Relaxed structures: Im-3m Na(110) on Pbcn V2C(110)

6 cells of Na(110) on 2 of V2C(110), with [1-1-1] along [1-10]; the film is strained by +0.7% and −2.5% in the plane and +1.2% along its normal. The learned potential PET-MAD placed the film on the substrate, for up to three pairs of terminations. DFT then relaxed up to 6 Å on each side of the interface, with the rest of the substrate held and the rest of the film rigid, and the same atoms of each slab alone.

The interface (C32Na24V64), relaxed in r2SCAN+rVV10:
120
Lattice="0 7.2938 0 -9.9939 0 0 0 0 38.4" pbc="T T F"
V -7.875 1.084 7.215
V -2.878 1.084 7.215
V -9.611 4.744 7.215
V -4.614 4.744 7.215
C -6.209 1.781 7.764
C -1.212 1.781 7.764
C -6.283 5.429 7.766
C -1.286 5.429 7.766
V -7.035 3.584 8.047
V -2.038 3.584 8.047
V -5.45 7.229 8.05
V -0.454 7.229 8.05
V -9.582 2.427 8.756
V -4.585 2.427 8.756
V -7.904 6.074 8.759
V -2.907 6.074 8.759
C -8.737 0.61 8.859
C -3.74 0.61 8.859
C -8.749 4.255 8.855
C -3.752 4.255 8.855
V -7.074 1.356 9.706
V -2.077 1.356 9.706
V -5.415 5.002 9.706
V -0.418 5.002 9.706
V -9.612 0.175 10.593
V -4.615 0.175 10.593
V -7.876 3.822 10.591
V -2.879 3.822 10.591
V -5.369 2.754 11.425
V -0.372 2.754 11.425
V -7.123 6.401 11.426
V -2.126 6.401 11.426
C -6.246 0.918 11.476
C -1.249 0.918 11.476
C -6.246 4.566 11.476
C -1.249 4.566 11.476
V -7.874 1.587 12.411
V -2.877 1.587 12.411
C -8.745 3.424 12.354
C -3.748 3.424 12.354
V -9.615 5.233 12.411
V -4.618 5.233 12.411
C -8.745 7.07 12.354
C -3.748 7.07 12.354
V -5.375 0.532 13.239
V -0.379 0.532 13.239
V -7.117 4.179 13.239
V -2.12 4.179 13.239
V -9.615 2.932 14.125
V -4.618 2.932 14.125
V -7.874 6.579 14.125
V -2.877 6.579 14.125
C -6.246 0.041 15.009
C -1.249 0.041 15.009
V -7.117 1.877 14.953
V -2.12 1.877 14.953
C -6.246 3.687 15.009
C -1.249 3.687 15.009
V -5.375 5.524 14.953
V -0.379 5.524 14.953
C -8.739 2.549 15.893
C -3.751 2.551 15.89
C -8.742 6.198 15.89
C -3.754 6.196 15.892
V -9.609 0.715 15.951
V -4.621 0.715 15.962
V -7.872 4.362 15.961
V -2.884 4.362 15.952
V -5.379 3.304 16.79
V -0.374 3.307 16.767
V -7.114 6.952 16.79
V -2.124 6.953 16.766
V -7.886 2.094 17.662
V -2.909 2.101 17.656
V -9.584 5.749 17.657
V -4.609 5.739 17.66
C -6.242 2.879 18.526
C -1.252 2.893 18.477
C -6.252 6.526 18.526
C -1.248 6.539 18.477
V -5.365 1.062 18.608
V -0.366 1.077 18.556
V -7.13 4.708 18.608
V -2.134 4.724 18.556
V -9.57 3.554 19.348
V -2.927 7.198 19.341
V -4.56 3.538 19.389
V -7.932 7.188 19.391
C -8.78 1.724 19.6
C -3.757 1.72 19.618
C -8.736 5.371 19.621
C -3.719 5.37 19.596
V -2.091 2.451 20.135
V -0.407 6.104 20.135
V -7.115 2.391 20.177
V -5.387 6.029 20.177
Na -9.796 1.378 21.945
Na -2.695 5.028 21.922
Na -3.828 0.997 22.111
Na -8.632 4.69 22.135
Na -6.867 0.211 22.713
Na -5.595 3.778 22.696
Na -1.432 3.381 24.792
Na -1.265 7.049 24.814
Na -8.017 2.485 25.241
Na -4.544 5.268 25.373
Na -4.619 1.487 25.459
Na -7.998 6.045 25.489
Na -6.281 0.086 28.184
Na -9.612 1.302 28.184
Na -2.95 2.518 28.184
Na -6.281 3.733 28.184
Na -9.612 4.949 28.184
Na -2.95 6.165 28.184
Na -1.284 0.09 31.174
Na -4.615 1.306 31.174
Na -7.946 2.522 31.174
Na -1.284 3.737 31.174
Na -4.615 4.953 31.174
Na -7.946 6.169 31.174

The strained slab of Im-3m Na(110) alone (Na24), relaxed in r2SCAN+rVV10:
24
Lattice="0 7.2938 0 -9.9939 0 0 0 0 22.4" pbc="T T F"
Na -6.284 0.094 6.714
Na -9.615 1.31 6.714
Na -2.953 2.525 6.714
Na -6.284 3.741 6.714
Na -9.615 4.957 6.714
Na -2.953 6.172 6.714
Na -1.287 0.094 9.707
Na -4.619 1.31 9.707
Na -7.95 2.525 9.707
Na -1.287 3.741 9.707
Na -4.619 4.957 9.707
Na -7.95 6.172 9.707
Na -6.283 0.089 12.696
Na -9.614 1.304 12.696
Na -2.952 2.52 12.696
Na -6.283 3.735 12.696
Na -9.614 4.951 12.696
Na -2.952 6.167 12.696
Na -1.286 0.093 15.686
Na -4.617 1.308 15.686
Na -7.948 2.524 15.686
Na -1.286 3.74 15.686
Na -4.617 4.955 15.686
Na -7.948 6.171 15.686

The interface (C32Na24V64), relaxed in r2SCAN+rVV10:
120
Lattice="0 7.2938 0 -9.9939 0 0 0 0 38.4" pbc="T T F"
V -9.929 2.367 7.246
V -4.932 2.367 7.246
V -7.561 6.012 7.245
V -2.564 6.012 7.245
V -7.926 0.983 7.955
V -2.929 0.983 7.955
V -9.561 4.63 7.955
V -4.564 4.63 7.955
C -6.252 1.765 8.61
C -1.255 1.765 8.61
V -7.156 3.602 8.62
V -2.159 3.602 8.62
C -6.238 5.414 8.608
C -1.241 5.414 8.608
V -5.329 7.248 8.62
V -0.332 7.248 8.62
V -9.624 2.442 9.645
V -4.627 2.442 9.645
V -7.864 6.09 9.646
V -2.867 6.09 9.646
C -8.735 0.63 9.687
C -3.738 0.63 9.687
C -8.75 4.274 9.686
C -3.753 4.274 9.686
V -7.074 1.405 10.482
V -2.077 1.405 10.482
V -5.415 5.049 10.48
V -0.418 5.049 10.48
V -9.631 0.157 11.397
V -4.634 0.157 11.397
V -7.857 3.804 11.397
V -2.86 3.804 11.397
V -5.374 2.755 12.241
V -0.377 2.755 12.241
V -7.118 6.402 12.24
V -2.121 6.402 12.24
C -6.25 0.923 12.265
C -1.254 0.923 12.265
C -6.241 4.571 12.265
C -1.244 4.571 12.265
C -8.745 3.424 13.149
C -3.748 3.424 13.149
C -8.745 7.07 13.149
C -3.748 7.07 13.149
V -7.874 1.587 13.206
V -2.877 1.587 13.206
V -9.615 5.233 13.206
V -4.618 5.233 13.206
V -5.375 0.532 14.033
V -0.379 0.532 14.033
V -7.117 4.179 14.033
V -2.12 4.179 14.033
V -9.615 2.932 14.92
V -4.618 2.932 14.92
V -7.874 6.579 14.92
V -2.877 6.579 14.92
C -6.242 0.049 15.8
C -1.25 0.047 15.803
V -7.104 1.884 15.751
V -2.11 1.882 15.762
C -6.245 3.694 15.804
C -1.253 3.696 15.8
V -5.385 5.529 15.762
V -0.39 5.53 15.751
V -9.62 0.726 16.748
C -8.727 2.547 16.686
C -3.732 2.549 16.695
V -7.868 4.373 16.75
C -8.761 6.194 16.686
C -3.763 6.196 16.695
V -4.625 0.727 16.762
V -2.87 4.374 16.762
V -0.345 3.324 17.543
V -7.149 6.971 17.544
V -5.347 3.305 17.558
V -2.148 6.952 17.557
V -9.583 5.815 18.55
V -7.905 2.168 18.551
V -2.918 2.165 18.566
V -4.576 5.812 18.566
V -0.482 1.068 19.177
V -7.011 4.715 19.184
V -5.47 1.071 19.264
V -2.023 4.718 19.262
C -6.267 2.877 19.404
C -1.274 2.881 19.365
C -6.22 6.528 19.366
C -1.227 6.524 19.403
V -9.482 3.504 19.915
V -8.005 7.151 19.918
V -4.479 3.473 19.983
V -3.015 7.12 19.983
C -8.942 1.574 20.23
C -8.547 5.222 20.229
C -3.878 1.574 20.282
C -3.615 5.222 20.279
Na -1.494 2.114 21.754
Na -7.237 2.547 21.762
Na -5.922 5.814 21.756
Na -0.252 6.188 21.757
Na -4.315 1.299 22.688
Na -3.122 4.861 22.66
Na -8.785 1.159 24.859
Na -8.867 4.793 24.884
Na -5.533 3.584 25.149
Na -2.049 6.549 25.248
Na -2.041 2.757 25.307
Na -5.595 7.128 25.341
Na -0.455 0.067 28.091
Na -3.786 1.283 28.091
Na -7.117 2.498 28.091
Na -0.455 3.714 28.091
Na -3.786 4.93 28.091
Na -7.117 6.145 28.091
Na -5.452 0.071 31.081
Na -8.783 1.287 31.081
Na -2.12 2.502 31.081
Na -5.452 3.718 31.081
Na -8.783 4.934 31.081
Na -2.12 6.149 31.081

The interface (C32Na24V64), relaxed in r2SCAN+rVV10:
120
Lattice="0 7.2938 0 -9.9939 0 0 0 0 38.4" pbc="T T F"
C -6.128 1.884 7.189
C -1.131 1.884 7.189
C -6.364 5.527 7.189
C -1.367 5.527 7.189
V -5.502 0.021 7.31
V -0.505 0.021 7.31
V -6.992 3.667 7.308
V -1.995 3.667 7.308
C -8.759 0.598 7.972
C -3.762 0.598 7.972
C -8.729 4.245 7.973
C -3.732 4.245 7.973
V -9.534 2.433 8.141
V -4.537 2.433 8.141
V -7.954 6.079 8.142
V -2.957 6.079 8.142
V -7.108 1.327 8.847
V -2.111 1.327 8.847
V -5.382 4.973 8.847
V -0.385 4.973 8.847
V -9.636 0.169 9.816
V -4.639 0.169 9.816
V -7.851 3.816 9.816
V -2.854 3.816 9.816
V -5.36 2.741 10.624
V -0.363 2.741 10.624
V -7.131 6.388 10.623
V -2.134 6.388 10.623
C -6.261 0.919 10.672
C -1.264 0.919 10.672
C -6.23 4.566 10.672
C -1.233 4.566 10.672
V -7.876 1.576 11.609
V -2.879 1.576 11.609
C -8.738 3.413 11.571
C -3.741 3.413 11.571
V -9.612 5.222 11.607
V -4.615 5.222 11.607
C -8.751 7.06 11.572
C -3.754 7.06 11.572
V -5.375 0.532 12.442
V -0.379 0.532 12.442
V -7.117 4.179 12.442
V -2.12 4.179 12.442
V -9.615 2.932 13.328
V -4.618 2.932 13.328
V -7.874 6.579 13.328
V -2.877 6.579 13.328
C -6.246 0.041 14.213
C -1.249 0.041 14.213
V -7.117 1.877 14.156
V -2.12 1.877 14.156
C -6.246 3.687 14.213
C -1.249 3.687 14.213
V -5.375 5.524 14.156
V -0.379 5.524 14.156
V -9.612 0.722 15.129
V -4.615 0.722 15.134
C -8.745 2.558 15.092
C -3.745 2.557 15.1
V -7.878 4.369 15.129
V -2.881 4.369 15.133
C -8.746 6.205 15.094
C -3.75 6.205 15.099
V -5.374 3.318 15.988
V -0.381 3.318 15.979
V -7.115 6.964 15.979
V -2.12 6.965 15.988
V -2.943 2.046 16.887
V -7.916 2.056 16.864
V -9.568 5.704 16.872
V -4.555 5.691 16.883
V -0.373 1.047 17.732
C -6.258 2.857 17.708
C -1.278 2.857 17.69
V -7.124 4.691 17.736
C -6.22 6.503 17.689
C -1.236 6.508 17.711
V -5.36 1.043 17.754
V -2.134 4.692 17.753
C -8.727 1.74 18.696
V -9.64 3.553 18.724
C -8.761 5.385 18.722
V -7.852 7.196 18.73
C -3.727 1.727 18.769
V -4.649 3.533 18.801
C -3.771 5.374 18.76
V -2.85 7.179 18.797
V -7.094 2.5 19.436
V -2.06 2.499 19.438
V -5.432 6.15 19.432
V -0.403 6.158 19.441
V -5.058 1.099 20.126
V -9.986 1.16 20.108
V -7.464 4.77 20.1
V -2.448 4.751 20.121
Na -9.913 3.741 21.979
Na -7.683 7.282 21.994
Na -3.174 2.423 22.414
Na -1.353 6.894 22.418
Na -4.548 5.976 22.461
Na -6.466 3.109 22.559
Na -8.986 1.986 25.201
Na -8.802 5.667 25.177
Na -5.545 0.949 25.304
Na -2.128 3.732 25.341
Na -5.486 4.598 25.59
Na -2.257 7.287 25.606
Na -0.511 0.995 28.306
Na -3.842 2.21 28.306
Na -7.173 3.426 28.306
Na -0.511 4.641 28.306
Na -3.842 5.857 28.306
Na -7.173 7.073 28.306
Na -5.507 0.999 31.296
Na -8.839 2.214 31.296
Na -2.176 3.43 31.296
Na -5.507 4.646 31.296
Na -8.839 5.861 31.296
Na -2.176 7.077 31.296
